Relaxed structures: I4/mmm Ba2ZrO4(001) on P-4m2 AlInP2(100) [zincblende (110)]

4 cells of Ba2ZrO4(001) on 3 of AlInP2(100), with [1-10] along [001]; the film is strained by +1.5% and −3.8% in the plane and +1.1% along its normal. The learned potential PET-MAD placed the film on the substrate, for up to three pairs of terminations. DFT then relaxed up to 6 Å on each side of the interface, with the rest of the substrate held and the rest of the film rigid, and the same atoms of each slab alone.

The strained slab of I4/mmm Ba2ZrO4(001) alone (24 Ba, 48 O and 12 Zr atoms), relaxed in r2SCAN+rVV10:
84
Lattice="0 5.688 0 -11.9988 0 0 0 0 32" pbc="T T F"
O -6.54 2.764 7.12
O -0.537 2.764 7.119
O -9.87 5.608 7.12
O -3.875 5.606 7.119
Ba -9.778 2.792 7.183
Ba -3.781 2.792 7.183
Ba -6.635 5.636 7.184
Ba -0.632 5.635 7.182
O -8.377 1.528 9.117
O -2.378 1.53 9.115
O -8.035 4.372 9.118
O -2.035 4.373 9.114
Zr -6.707 2.776 9.195
Zr -0.708 2.776 9.193
Zr -9.704 5.62 9.195
Zr -3.705 5.62 9.193
O -11.375 1.18 9.268
O -5.375 1.18 9.268
O -11.037 4.024 9.267
O -5.038 4.024 9.269
Ba -9.682 2.761 11.247
Ba -3.681 2.761 11.247
Ba -6.73 5.605 11.248
Ba -0.731 5.605 11.247
O -6.796 2.776 11.345
O -0.797 2.777 11.343
O -9.617 5.621 11.344
O -3.615 5.621 11.344
O -9.706 2.764 13.88
O -3.707 2.764 13.88
O -6.707 5.608 13.88
O -0.707 5.608 13.88
Ba -6.706 2.766 14.001
Ba -0.706 2.766 14.001
Ba -9.705 5.61 14.001
Ba -3.706 5.61 14.001
O -11.204 1.341 16.015
O -8.207 1.343 16.012
O -5.205 1.341 16.015
O -2.208 1.343 16.012
Zr -9.706 2.765 16.013
Zr -3.707 2.765 16.013
O -11.207 4.187 16.012
O -8.204 4.185 16.015
O -5.207 4.187 16.012
O -2.205 4.185 16.015
Zr -6.706 5.609 16.013
Zr -0.707 5.609 16.013
Ba -6.705 2.767 18.025
Ba -0.706 2.767 18.025
Ba -9.705 5.611 18.025
Ba -3.705 5.611 18.025
O -9.706 2.766 18.147
O -3.707 2.766 18.147
O -6.706 5.61 18.147
O -0.707 5.61 18.147
O -6.709 2.768 20.645
O -0.71 2.768 20.645
O -9.709 5.612 20.645
O -3.709 5.612 20.645
Ba -9.707 2.768 20.773
Ba -3.708 2.768 20.773
Ba -6.708 5.612 20.773
Ba -0.708 5.612 20.773
O -11.213 1.34 22.8
O -8.207 1.343 22.802
O -5.214 1.34 22.8
O -2.208 1.343 22.802
Zr -6.707 2.766 22.805
Zr -0.708 2.766 22.805
O -11.207 4.187 22.802
O -8.213 4.184 22.8
O -5.208 4.187 22.802
O -2.214 4.184 22.8
Zr -9.707 5.61 22.805
Zr -3.707 5.61 22.805
Ba -9.698 2.77 24.786
Ba -3.699 2.77 24.786
Ba -6.698 5.614 24.786
Ba -0.699 5.614 24.786
O -6.713 2.764 24.885
O -0.713 2.764 24.885
O -9.712 5.608 24.885
O -3.713 5.608 24.885

The interface (15 Al, 24 Ba, 15 In, 48 O, 30 P and 12 Zr atoms), relaxed in r2SCAN+rVV10:
144
Lattice="0 5.688 0 -11.9988 0 0 0 0 53.76" pbc="T T F"
P -8.002 1.447 7.432
P -4.002 1.447 7.432
P -0.003 1.447 7.432
Al -10.001 2.474 8.107
Al -6.002 2.474 8.107
Al -2.002 2.474 8.107
In -11.997 0.021 9.557
In -7.998 0.021 9.557
In -3.998 0.021 9.557
P -9.999 4.163 9.725
P -5.999 4.163 9.725
P -2 4.163 9.725
P -7.998 1.526 11.644
P -3.999 1.526 11.644
P 0.001 1.526 11.644
Al -9.998 2.829 11.702
Al -5.998 2.829 11.702
Al -1.999 2.829 11.702
In -7.999 0 13.673
In -4 0 13.673
In 0 0 13.673
P -9.999 4.138 13.673
P -5.999 4.138 13.673
P -2 4.138 13.673
P -7.999 1.55 15.673
P -4 1.55 15.673
P 0 1.55 15.673
Al -9.999 2.844 15.673
Al -5.999 2.844 15.673
Al -2 2.844 15.673
In -7.999 0 17.673
In -4 0 17.673
In 0 0 17.673
P -9.999 4.138 17.673
P -5.999 4.138 17.673
P -2 4.138 17.673
P -7.999 1.55 19.673
P -4 1.55 19.673
P 0 1.55 19.673
Al -9.999 2.844 19.673
Al -5.999 2.844 19.673
Al -2 2.844 19.673
P -5.996 4.141 21.643
In -8.026 5.664 21.639
In -3.961 5.652 21.618
P -10.027 4.116 21.681
P -1.953 4.116 21.684
In -11.99 0.048 21.76
P -8.021 1.581 23.634
P -3.946 1.585 23.598
Al -5.986 2.809 23.621
Al -10.063 2.865 23.734
Al -1.903 2.858 23.735
P -11.985 1.47 23.888
In -7.989 5.305 25.142
In -3.954 5.299 25.066
P -5.963 3.986 25.647
P -9.967 3.983 25.781
P -2.02 3.965 25.8
In -0.007 5.5 25.954
O -0.003 0.128 28.035
Ba -0.12 2.686 28.561
O -3.67 2.48 28.693
Ba -6.336 2.67 28.696
Ba -9.239 5.533 28.738
Ba -3.451 5.514 28.68
O -9.192 2.49 28.753
O -6.306 5.641 28.768
O -1.75 4.079 30.37
O -1.795 1.204 30.528
O -10.814 4.125 30.554
O -10.86 1.247 30.723
Zr -3.296 2.659 30.656
Zr -9.301 2.662 30.757
O -7.802 4.084 30.808
O -4.756 4.13 30.805
Zr -6.297 5.528 30.807
Zr -0.321 5.509 30.781
O -7.825 1.234 30.959
O -4.803 1.259 30.978
Ba -0.319 2.654 32.748
Ba -6.286 2.681 32.777
O -0.406 5.445 32.784
Ba -9.261 5.5 32.783
Ba -3.339 5.505 32.77
O -9.481 2.719 32.919
O -3.074 2.713 32.851
O -6.321 5.436 32.977
O -6.305 2.658 35.407
O -0.305 2.658 35.407
O -9.304 5.502 35.407
O -3.305 5.502 35.407
Ba -9.303 2.661 35.528
Ba -3.304 2.661 35.528
Ba -6.304 5.505 35.528
Ba -0.304 5.505 35.528
O -10.805 1.238 37.538
O -7.803 1.236 37.542
O -4.805 1.238 37.538
O -1.803 1.236 37.542
Zr -6.304 2.659 37.54
Zr -0.305 2.659 37.54
O -10.802 4.08 37.542
O -7.805 4.082 37.538
O -4.803 4.08 37.542
O -1.806 4.082 37.538
Zr -9.304 5.503 37.54
Zr -3.305 5.503 37.54
Ba -9.303 2.661 39.552
Ba -3.304 2.661 39.552
Ba -6.303 5.505 39.552
Ba -0.304 5.505 39.552
O -6.305 2.66 39.674
O -0.305 2.66 39.674
O -9.304 5.504 39.674
O -3.305 5.504 39.674
O -9.307 2.662 42.172
O -3.308 2.662 42.172
O -6.307 5.506 42.172
O -0.308 5.506 42.172
Ba -6.306 2.663 42.299
Ba -0.306 2.663 42.299
Ba -9.306 5.507 42.299
Ba -3.306 5.507 42.299
O -10.805 1.238 44.329
O -7.812 1.234 44.327
O -4.806 1.238 44.329
O -1.812 1.234 44.327
Zr -9.305 2.661 44.332
Zr -3.305 2.661 44.332
O -10.811 4.078 44.327
O -7.806 4.082 44.329
O -4.812 4.078 44.327
O -1.806 4.082 44.329
Zr -6.305 5.505 44.332
Zr -0.306 5.505 44.332
Ba -6.296 2.664 46.313
Ba -0.297 2.664 46.313
Ba -9.296 5.508 46.313
Ba -3.297 5.508 46.313
O -9.31 2.659 46.412
O -3.311 2.659 46.412
O -6.311 5.503 46.412
O -0.311 5.503 46.412
